Relaxed structures from a DFT study of gaseous Ru(CO)3(py); name: tricarbonyl(pyridine)ruthenium

They can include metastable forms and fragments. An ion may have rearranged or come apart. Learned potentials proposed many of the starting structures.

The neutral form of Ru(CO)3(py) (8 C, 5 H, 1 N, 3 O and 1 Ru atoms, singlet), relaxed in ωB97X-D3(BJ):
18
pbc="F F F"
Ru -1.696 -0.741 -0.722
C -3.282 -1.561 -1.251
O -4.254 -2.099 -1.544
C -2.693 0.693 0.042
O -3.287 1.643 0.3
C -0.929 -1.184 -2.405
O -0.552 -1.255 -3.491
C 0.273 -0.05 1.451
C 1.448 0.294 2.11
C 2.541 0.716 1.355
C 2.413 0.771 -0.031
C 1.206 0.394 -0.611
N 0.155 -0.012 0.115
H -0.619 -0.363 1.999
H 1.493 0.239 3.2
H 3.478 1.003 1.841
H 3.238 1.099 -0.668
H 1.067 0.413 -1.693

The cation of Ru(CO)3(py) (8 C, 5 H, 1 N, 3 O and 1 Ru atoms, charge +1, doublet), relaxed in ωB97X-D3(BJ):
18
pbc="F F F"
Ru 0.823 1.168 1.405
C -1.003 1.749 1.949
O -2.041 2.072 2.25
C 1.614 2.295 2.751
O 2.08 2.959 3.542
C 2.622 0.548 0.818
O 3.636 0.191 0.478
C -0.261 0.401 -1.324
C -0.828 -0.375 -2.327
C -1.19 -1.691 -2.034
C -0.971 -2.18 -0.746
C -0.399 -1.34 0.201
N -0.053 -0.075 -0.086
H 0.039 1.436 -1.508
H -0.981 0.051 -3.32
H -1.638 -2.327 -2.801
H -1.239 -3.202 -0.471
H -0.209 -1.68 1.222

The anion of Ru(CO)3(py) (8 C, 5 H, 1 N, 3 O and 1 Ru atoms, charge -1, doublet), relaxed in ωB97X-D3(BJ):
18
pbc="F F F"
Ru -0.854 -1.144 1.321
C -2.62 -0.679 0.851
O -3.72 -0.617 0.483
C 0.187 -2.67 0.938
O 0.624 -3.696 0.615
C -1.502 -1.988 2.843
O -1.882 -2.476 3.827
C -0.492 1.307 -0.472
C 0.126 2.195 -1.317
C 1.468 1.989 -1.741
C 2.09 0.812 -1.242
C 1.419 -0.039 -0.399
N 0.115 0.165 0.042
H -1.52 1.472 -0.146
H -0.443 3.067 -1.656
H 1.981 2.681 -2.412
H 3.119 0.559 -1.52
H 1.904 -0.938 -0.015

The neutral form of Ru(CO)2(py) (7 C, 5 H, 1 N, 2 O and 1 Ru atoms, singlet), relaxed in ωB97X-D3(BJ):
16
pbc="F F F"
Ru -1.809 -1.066 0.816
C -3.311 -1.885 1.494
O -4.251 -2.406 1.919
C -2.642 0.494 1.083
O -3.159 1.518 1.246
C 1.039 0.064 0.814
C 2.247 0.557 0.33
C 2.402 0.72 -1.046
C 1.341 0.384 -1.887
C 0.167 -0.102 -1.321
N 0.022 -0.264 0.003
H 0.857 -0.071 1.882
H 3.047 0.813 1.028
H 3.337 1.108 -1.458
H 1.414 0.502 -2.97
H -0.7 -0.367 -1.93

The cation of Ru(CO)2(py) (7 C, 5 H, 1 N, 2 O and 1 Ru atoms, charge +1, doublet), relaxed in ωB97X-D3(BJ):
16
pbc="F F F"
Ru -1.763 -1.073 0.797
C -3.33 -1.96 1.504
O -4.25 -2.472 1.919
C -2.584 0.56 1.06
O -3.065 1.578 1.21
C 1.035 0.043 0.823
C 2.241 0.528 0.336
C 2.382 0.717 -1.04
C 1.308 0.414 -1.879
C 0.135 -0.067 -1.315
N 0.004 -0.255 0.011
H 0.876 -0.113 1.893
H 3.053 0.756 1.029
H 3.318 1.101 -1.454
H 1.373 0.551 -2.961
H -0.735 -0.309 -1.932

The anion of Ru(CO)2(py) (7 C, 5 H, 1 N, 2 O and 1 Ru atoms, charge -1, doublet), relaxed in ωB97X-D3(BJ):
16
pbc="F F F"
Ru -1.885 -0.542 0.824
C -3.033 -1.797 1.429
O -3.758 -2.631 1.817
C -3.205 0.588 1.241
O -4.058 1.345 1.508
C 1.081 0.2 0.812
C 2.326 0.485 0.31
C 2.553 0.52 -1.095
C 1.419 0.259 -1.914
C 0.198 -0.02 -1.354
N -0.028 -0.081 0.018
H 0.896 0.177 1.889
H 3.139 0.687 1.014
H 3.535 0.746 -1.518
H 1.5 0.279 -3.006
H -0.68 -0.216 -1.975
